Relaxed structures: amorphous Fe64B26Nb10

A learned potential made each cell by melting and quenching, and DFT then relaxed it at 0 K.

A cell of the glass, with its volume free (26 B, 64 Fe and 10 Nb atoms), relaxed in r2SCAN:
100
Lattice="10.2497 0 0 0 10.2497 0 0 0 10.2497" pbc="T T T"
Fe 6.068 9.46 0.01
B 8.821 3.426 0.246
B 7.084 3.477 0.206
Nb 5.034 4.539 0.17
Fe 9.429 8.177 0.206
B 9.698 0.325 0.417
Fe 0.641 2.131 0.421
Fe 3.113 2.44 0.375
Fe 7.799 1.479 0.462
Fe 5.381 7.071 0.451
B 1.242 8.228 0.618
Fe 2.078 4.577 0.783
Nb 8.041 5.631 0.809
Fe 5.551 2.146 0.912
B 7.31 7.888 0.871
Fe 4.118 0.267 1.194
Fe 0.248 6.304 1.235
Fe 1.572 0.073 1.336
B 4.271 8.493 1.346
Fe 2.654 7.013 1.449
Fe 8.184 9.693 1.506
B 6.256 0.425 1.663
Fe 10.105 3.943 1.778
Fe 7.835 3.332 2.226
B 3.903 2.382 2.279
Fe 9.642 1.247 2.381
B 4.38 7.164 2.5
Fe 6.115 5.746 2.551
Fe 8.431 7.649 2.627
Fe 1.726 2.573 2.706
Fe 3.816 5.045 2.737
B 3.026 0.923 2.92
Nb 0.64 8.256 2.926
Nb 6.104 8.697 2.852
Fe 5.657 3.294 3.066
Fe 3.353 9.083 3.094
Fe 7.396 1.1 3.153
Fe 1.428 5.148 3.166
Fe 9.039 5.567 3.297
Fe 5.065 0.922 3.526
B 2.715 6.941 3.534
B 8.551 9.596 3.538
Fe 1.337 0.167 3.838
B 7.303 4.487 3.875
B 0.323 1.813 4.023
Fe 3.516 2.986 4.26
Fe 9.686 3.549 4.297
Fe 7.109 6.603 4.427
Fe 4.732 7.157 4.531
B 4.722 9.401 4.776
Fe 7.345 2.608 4.937
B 1.595 3.967 4.934
Fe 9.136 0.816 5.012
Fe 5.468 4.489 5.137
Fe 2.949 5.557 5.117
Nb 0.363 6.462 5.123
Fe 8.627 8.275 5.139
Fe 3.168 0.605 5.192
Fe 2.68 8.311 5.199
Fe 6.79 9.958 5.281
Fe 1.238 2.061 5.76
Fe 8.073 4.943 5.79
Fe 0.526 9.261 5.77
B 3.96 6.866 6.429
Nb 5.117 1.675 6.519
Fe 3.227 3.448 6.522
B 8.609 9.704 6.678
Fe 9.495 3.186 6.765
B 6.864 3.336 6.788
Nb 6.379 6.949 6.754
Fe 4.449 8.897 6.876
Fe 1.228 4.695 7.013
Fe 7.763 1.379 7.128
B 3.239 5.464 7.113
Fe 1.961 7.352 7.221
Fe 10.186 0.668 7.323
Fe 9.542 6.002 7.292
Fe 2.345 10.09 7.385
Fe 5.221 4.462 7.527
Fe 6.692 9.413 7.647
Fe 9.837 8.257 7.789
Nb 1.807 2.25 8.337
Fe 4.416 6.501 8.437
Nb 7.794 4.642 8.514
B 4.182 2.88 8.581
Fe 6.274 2.612 8.746
B 5.493 8.155 8.718
Fe 2.894 4.526 8.831
Fe 4.544 0.801 8.938
B 6.705 0.735 8.968
Fe 9.266 2.11 8.952
Fe 8.528 9.954 9.023
Fe 7.484 7.429 9.073
B 9.377 6.445 9.297
Fe 0.838 9.702 9.341
Fe 0.103 4.417 9.37
Fe 1.243 6.677 9.366
Nb 3.268 8.595 9.568
B 2.637 0.549 9.781
B 3.261 6.126 10.044

A cell of the glass, with its volume free (26 B, 64 Fe and 10 Nb atoms), relaxed in r2SCAN:
100
Lattice="10.2617 0 0 0 10.2617 0 0 0 10.2617" pbc="T T T"
Fe 0.582 7.606 0.109
B 2.44 8.739 0.055
B 5.785 9.503 0.098
Fe 9.025 5.934 0.152
Fe 10.11 1.596 0.423
Fe 8.583 10.033 0.46
Fe 5.016 1.216 0.732
B 3.069 5.155 0.722
Fe 1.821 3.304 0.852
Fe 7.482 2.264 1.009
Fe 4.376 3.555 1.198
Fe 9.557 3.759 1.187
Fe 6.985 4.803 1.153
Nb 2.316 0.741 1.275
Nb 7.612 7.806 1.28
Fe 4.213 9.26 1.298
Fe 0.964 5.557 1.441
Fe 4.935 6.231 1.532
B 10.011 7.162 1.945
Nb 2.728 7.381 1.91
Fe 6.531 10.219 1.974
B 0.532 2.269 2.183
Nb 0.284 9.346 2.244
Fe 8.837 1.248 2.589
Fe 8.909 5.712 2.749
B 4.605 0.423 2.849
Fe 2.977 4.762 2.829
B 8.288 9.528 2.827
Fe 5.829 2.112 2.923
Fe 5.744 4.483 3.166
Fe 3.01 2.257 3.289
Fe 0.761 4.026 3.325
Fe 4.954 8.441 3.367
B 7.016 8.553 3.39
Fe 6.675 6.582 3.517
Nb 8.404 3.505 3.639
Fe 2.898 9.976 3.63
Fe 1.008 6.65 3.81
Fe 0.687 1.449 3.972
Fe 8.944 7.908 4.085
B 2.818 8.026 4.107
B 9.371 10.092 4.127
Fe 4.13 6.227 4.446
Nb 6.85 0.101 4.707
Fe 4.233 3.751 4.732
B 2.342 1.019 5.091
Fe 6.519 2.891 5.092
Fe 4.479 1.195 5.2
Fe 8.81 1.575 5.242
B 0.149 3.281 5.215
Fe 9.708 5.388 5.164
Fe 2.046 4.919 5.421
B 2.379 7.071 5.446
Nb 1.054 9.058 5.382
Fe 6.762 5.297 5.496
Fe 4.142 8.667 5.591
B 5.332 6.794 6.007
B 9.423 7.533 6.119
Fe 7.18 8.024 6.169
Fe 9.098 9.724 6.189
Fe 0.689 1.504 6.354
B 5.013 2.82 6.434
Fe 8.645 3.504 6.448
Fe 2.757 2.807 6.476
Fe 0.939 6.616 6.948
Fe 2.854 0.287 6.95
Fe 4.312 4.705 6.987
Fe 6.829 1.728 7.072
Fe 3.443 6.857 7.188
Fe 5.417 10.073 7.201
Fe 0.556 3.757 7.334
B 5.257 8.026 7.281
Fe 6.504 4.015 7.533
B 7.506 9.936 7.467
B 2.215 5.124 7.607
Nb 8.698 5.762 7.585
B 0.757 10.1 7.603
B 3.802 8.879 7.661
Fe 6.153 6.379 7.875
Fe 4.47 1.967 8.167
Nb 9.217 1.238 8.253
Nb 9.286 8.426 8.34
Fe 1.938 8.521 8.268
Fe 1.747 1.624 8.779
Fe 6.65 8.592 8.802
Fe 2.874 3.817 9.038
Fe 8.523 3.585 9.226
Fe 6.735 0.726 9.281
Fe 0.63 5.077 9.299
B 7.074 5.171 9.304
B 7.677 6.943 9.276
Fe 3.69 10.223 9.329
B 0.359 3.073 9.392
Fe 4.751 5.238 9.493
Fe 2.522 6.452 9.495
Fe 4.456 7.878 9.495
Fe 6.001 3.141 9.656
Fe 0.725 9.921 9.745
B 3.451 2.114 10.046
B 6.181 6.605 10.076

A cell of the glass, with its volume free (26 B, 64 Fe and 10 Nb atoms), relaxed in r2SCAN:
100
Lattice="10.2565 0 0 0 10.2565 0 0 0 10.2565" pbc="T T T"
B 8.921 9.957 0.041
Nb 3.449 2.837 0.075
Fe 1.679 7.997 0.129
B 1.511 4.336 0.245
Fe 9.509 4.411 0.523
Fe 4.235 8.838 0.5
B 9.4 6.63 0.621
B 1.974 1.197 0.725
B 3.703 0.687 0.986
Fe 5.169 4.774 0.989
Nb 7.317 8.438 1.045
Fe 7.315 3.406 1.198
Fe 7.407 5.895 1.172
Fe 7.658 0.74 1.528
Fe 0.025 0.806 1.504
Fe 10.092 8.593 1.459
B 9.059 2.406 1.618
Fe 0.987 2.975 1.702
Fe 1.023 5.847 1.714
Fe 5.259 2.298 1.758
Fe 3.229 7.183 1.845
Fe 3.072 4.615 2.025
Fe 2.232 9.73 1.965
Nb 5.096 9.964 2.619
Fe 2.983 1.93 2.657
Fe 9.264 6.458 2.755
B 7.346 7.124 2.827
Fe 9.263 3.857 3.039
Fe 5.295 6.937 2.966
B 0.38 9.849 3.135
Fe 7.129 5.01 3.307
Fe 1.311 8.052 3.497
Fe 8.851 8.81 3.464
B 7.282 10.236 3.492
Fe 6.874 2.217 3.568
B 3.454 8.428 3.573
B 6.715 8.57 3.609
Fe 9.074 1.031 3.671
B 4.669 1.675 3.8
Nb 4.785 4.007 3.801
B 0.779 6.127 3.942
Fe 1.135 1.285 4.135
Nb 1.635 4.018 4.113
Fe 3.134 6.375 4.313
Fe 3.227 0.107 4.44
B 9.906 7.308 4.678
Fe 7.607 7.044 4.769
Fe 5.834 0.559 5.071
Fe 9.424 5.308 5.098
Fe 5.074 8.356 5.12
Fe 3.29 2.362 5.313
Fe 9.923 2.978 5.276
Fe 0.212 9.264 5.292
Fe 7.393 3.932 5.433
Fe 5.642 5.808 5.403
Fe 7.753 9.396 5.607
B 9.822 0.975 5.67
Fe 2.575 8.501 5.652
Fe 7.853 1.652 5.845
Fe 3.547 4.716 6.1
Fe 1.31 6.343 6.072
B 7.675 5.799 6.335
Fe 5.456 2.895 6.666
B 6.059 9.478 6.708
Fe 4.236 0.477 6.775
Nb 1.596 0.817 6.844
Fe 1.182 3.814 6.913
Nb 9.192 7.444 6.974
Fe 6.458 7.434 7.062
B 5.047 5.947 7.308
Fe 9.104 4.647 7.414
Fe 3.404 6.989 7.417
B 3.089 9.205 7.542
Fe 9.431 2.34 7.608
B 7.455 2.96 7.587
Fe 3.143 2.654 7.723
B 2.396 5.301 7.698
Nb 9.308 10.186 7.726
Fe 6.629 0.93 7.76
Fe 6.644 4.867 7.754
Fe 1.224 8.488 7.851
Fe 4.987 9.054 8.334
B 4.693 1.539 8.484
Fe 4.338 4.574 8.574
Fe 7.337 8.968 8.69
B 2.179 4.147 8.925
Nb 0.56 5.898 8.953
B 3.201 8.223 9.044
B 8.03 3.85 9.098
Fe 3.023 0.273 9.211
Fe 8.081 6.326 9.177
Fe 0.947 2.398 9.332
Fe 6.087 2.885 9.332
Fe 9.565 8.179 9.449
Nb 5.416 6.832 9.552
Fe 0.702 10.228 9.698
Fe 8.477 1.733 9.784
B 6.685 4.817 9.832
Fe 3.034 5.885 10.08
Fe 5.623 0.612 10.178

A cell of the glass, with its volume free (26 B, 64 Fe and 10 Nb atoms), relaxed in r2SCAN:
100
Lattice="10.2424 0 0 0 10.2424 0 0 0 10.2424" pbc="T T T"
Fe 6.135 1.248 0.156
Fe 7.55 4.172 0.238
Fe 2.407 5.676 0.17
Fe 9.114 2.413 0.319
Fe 4.749 5.245 0.423
Fe 8.63 6.268 0.523
B 7.108 9.416 0.468
Fe 1.285 9.772 0.525
B 9.736 0.456 0.656
Fe 3.89 0.457 0.996
B 2.138 1.545 1.007
Fe 1.216 3.491 1.033
Fe 3.777 3.024 1.109
B 7.285 2.363 1.312
B 9.399 4.207 1.344
B 10.027 7.686 1.431
Fe 8.035 0.474 1.688
Fe 6.44 6.34 1.664
Fe 0.423 5.724 1.764
Fe 5.941 3.837 1.873
Fe 4.161 7.035 1.872
Fe 8.042 8.019 1.988
Fe 1.776 7.722 2.078
Fe 0.237 1.55 2.285
Nb 5.723 9.08 2.258
Fe 9.963 9.4 2.607
Fe 2.053 0.016 2.736
Fe 6.052 1.542 2.849
Nb 2.734 5.017 2.826
Fe 8.345 2.811 2.937
B 3.433 8.708 2.911
Fe 2.515 2.336 3.114
B 4.416 3.232 3.082
Nb 8.069 5.303 3.243
Fe 0.279 3.934 3.316
B 7.873 9.445 3.416
Fe 9.866 7.128 3.628
Fe 4.153 0.219 3.691
B 3.119 7.154 3.721
Fe 5.187 5.969 3.913
Fe 8.783 0.87 4.177
Fe 6.165 3.674 4.206
B 1.477 6.609 4.192
Fe 7.072 7.618 4.222
B 0.577 0.189 4.284
B 4.067 4.217 4.487
Fe 1.849 8.699 4.626
B 7.068 1.942 4.66
Fe 0.393 2.205 4.889
Fe 4.464 2.152 4.889
Fe 4.555 8.299 4.867
Fe 6.521 10.171 4.857
Fe 9.195 8.947 5.062
B 6.827 5.275 5.282
Fe 2.347 0.961 5.431
Fe 0.457 5.021 5.404
Fe 2.38 3.538 5.534
Nb 8.511 3.506 5.66
Nb 3.06 6.097 5.812
Fe 8.543 6.287 5.813
Fe 4.452 0.09 6.176
Fe 5.815 6.751 6.242
Fe 5.072 4.298 6.275
Fe 0.456 0.002 6.462
Fe 6.202 2.184 6.578
Nb 0.433 7.351 6.606
Fe 7.391 8.51 6.609
Fe 8.366 0.806 6.694
B 6.332 0.114 7.043
Fe 2.855 8.85 7.053
Fe 3.564 2.157 7.294
B 9.551 4.944 7.343
B 3.266 4.21 7.392
Nb 0.587 2.719 7.451
Fe 7.182 5.026 7.506
B 9.18 9.129 7.68
Fe 1.478 5.254 7.871
Fe 5.258 8.582 7.887
B 6.584 6.932 8.152
Fe 8.301 2.923 8.277
B 2.211 7.174 8.26
B 6.829 1.366 8.355
Nb 4.312 6.063 8.378
Fe 4.847 0.538 8.537
Fe 8.641 7.007 8.459
Fe 0.899 8.946 8.52
Fe 7.317 9.647 8.719
Fe 9.69 0.678 8.815
Fe 2.241 0.755 8.844
Nb 5.489 3.393 8.922
Fe 2.532 3.536 9.244
Fe 10.058 4.626 9.488
B 6.574 5.7 9.46
B 3.851 1.899 9.619
Fe 0.65 7.078 9.856
Fe 6.203 7.628 10.046
Nb 3.376 8.351 9.985
B 5.43 9.508 10.098
B 0.748 1.634 10.201
Fe 9.081 8.854 10.153
